Relaxed surfaces of Ti4N3 (R-3m)

Miller indices refer to the conventional cell with roughly a = 3.0 Å, c = 28.8 Å. A slab's termination, or an adsorbate's site, needn't be the most stable one. Unless it was free, the lattice is the bulk crystal's, which may come from another functional.

A (0001) slab (3 N and 4 Ti atoms, net moment 1.1 μB), relaxed in r2SCAN:
7
Lattice="2.989 0 0 -1.4945 2.5886 0 0 0 21.9025" pbc="T T F"
Ti 0 0 7.363
N 1.495 0.863 8.488
Ti 0 1.726 9.694
N 0 0 10.951
Ti 1.495 0.863 12.209
N 0 1.726 13.414
Ti 0 0 14.539

A (0001) slab with F added as an adsorbate (1 F, 21 N and 28 Ti atoms, net moment 6.9 μB), relaxed in r2SCAN with the first 28 atoms held:
50
Lattice="-1.4945 7.7657 0 -7.4725 2.5886 0 0 0 21.9025" pbc="T T F"
Ti 0 0 6.113
Ti -4.484 2.589 6.113
Ti -1.495 2.589 6.113
Ti -5.978 5.177 6.113
Ti -2.989 5.177 6.113
Ti -7.473 7.766 6.113
Ti -4.484 7.766 6.113
N -1.495 0.863 7.238
N -5.978 3.451 7.238
N -2.989 3.451 7.238
N -7.473 6.04 7.238
N -4.484 6.04 7.238
N -1.495 6.04 7.238
N -5.978 8.629 7.238
Ti -2.989 1.726 8.444
Ti -7.473 4.314 8.444
Ti -4.484 4.314 8.444
Ti -1.495 4.314 8.444
Ti -5.978 6.903 8.444
Ti -2.989 6.903 8.444
Ti -7.473 9.491 8.444
N 0 0 9.701
N -4.484 2.589 9.701
N -1.495 2.589 9.701
N -5.978 5.177 9.701
N -2.989 5.177 9.701
N -7.473 7.766 9.701
N -4.484 7.766 9.701
Ti -1.497 0.858 10.956
Ti -5.972 3.451 10.957
Ti -2.994 3.454 10.958
Ti -7.475 6.045 10.957
Ti -4.479 6.043 10.958
Ti -1.493 6.035 10.958
Ti -5.978 8.629 10.969
N -7.472 4.315 12.147
N -4.478 4.325 12.15
N -1.505 4.314 12.15
N -2.983 6.894 12.149
N -2.99 1.725 12.178
N -5.978 6.905 12.178
N -7.471 9.491 12.178
Ti -4.48 2.598 13.309
Ti -1.476 2.609 13.272
Ti -5.97 5.152 13.272
Ti -2.989 5.178 13.266
Ti -7.481 7.764 13.309
Ti -4.477 7.759 13.309
Ti -1.521 7.772 13.272
F -5.977 8.629 14.543

A (0001) slab with F added as an adsorbate (1 F, 21 N and 28 Ti atoms, net moment 6.8 μB), relaxed in r2SCAN with the first 28 atoms held:
50
Lattice="-1.4945 7.7657 0 -7.4725 2.5886 0 0 0 21.9025" pbc="T T F"
Ti 0 0 6.113
Ti -4.484 2.589 6.113
Ti -1.495 2.589 6.113
Ti -5.978 5.177 6.113
Ti -2.989 5.177 6.113
Ti -7.473 7.766 6.113
Ti -4.484 7.766 6.113
N -1.495 0.863 7.238
N -5.978 3.451 7.238
N -2.989 3.451 7.238
N -7.473 6.04 7.238
N -4.484 6.04 7.238
N -1.495 6.04 7.238
N -5.978 8.629 7.238
Ti -2.989 1.726 8.444
Ti -7.473 4.314 8.444
Ti -4.484 4.314 8.444
Ti -1.495 4.314 8.444
Ti -5.978 6.903 8.444
Ti -2.989 6.903 8.444
Ti -7.473 9.491 8.444
N 0 0 9.701
N -4.484 2.589 9.701
N -1.495 2.589 9.701
N -5.978 5.177 9.701
N -2.989 5.177 9.701
N -7.473 7.766 9.701
N -4.484 7.766 9.701
Ti -1.483 0.854 10.956
Ti -5.969 3.448 10.961
Ti -2.987 3.466 10.956
Ti -7.48 6.034 10.961
Ti -4.485 6.05 10.961
Ti -1.495 6.04 10.959
Ti -5.992 8.623 10.956
N -2.989 1.726 12.099
N -7.472 4.314 12.168
N -4.484 4.314 12.168
N -1.502 4.308 12.167
N -5.978 6.903 12.168
N -2.991 6.913 12.167
N -7.463 9.488 12.167
Ti -7.445 2.584 13.274
Ti -4.451 2.576 13.319
Ti -1.522 2.567 13.319
Ti -5.978 5.177 13.284
Ti -2.999 5.203 13.274
Ti -7.49 7.744 13.274
Ti -4.489 7.8 13.319
F -2.989 1.726 14.62
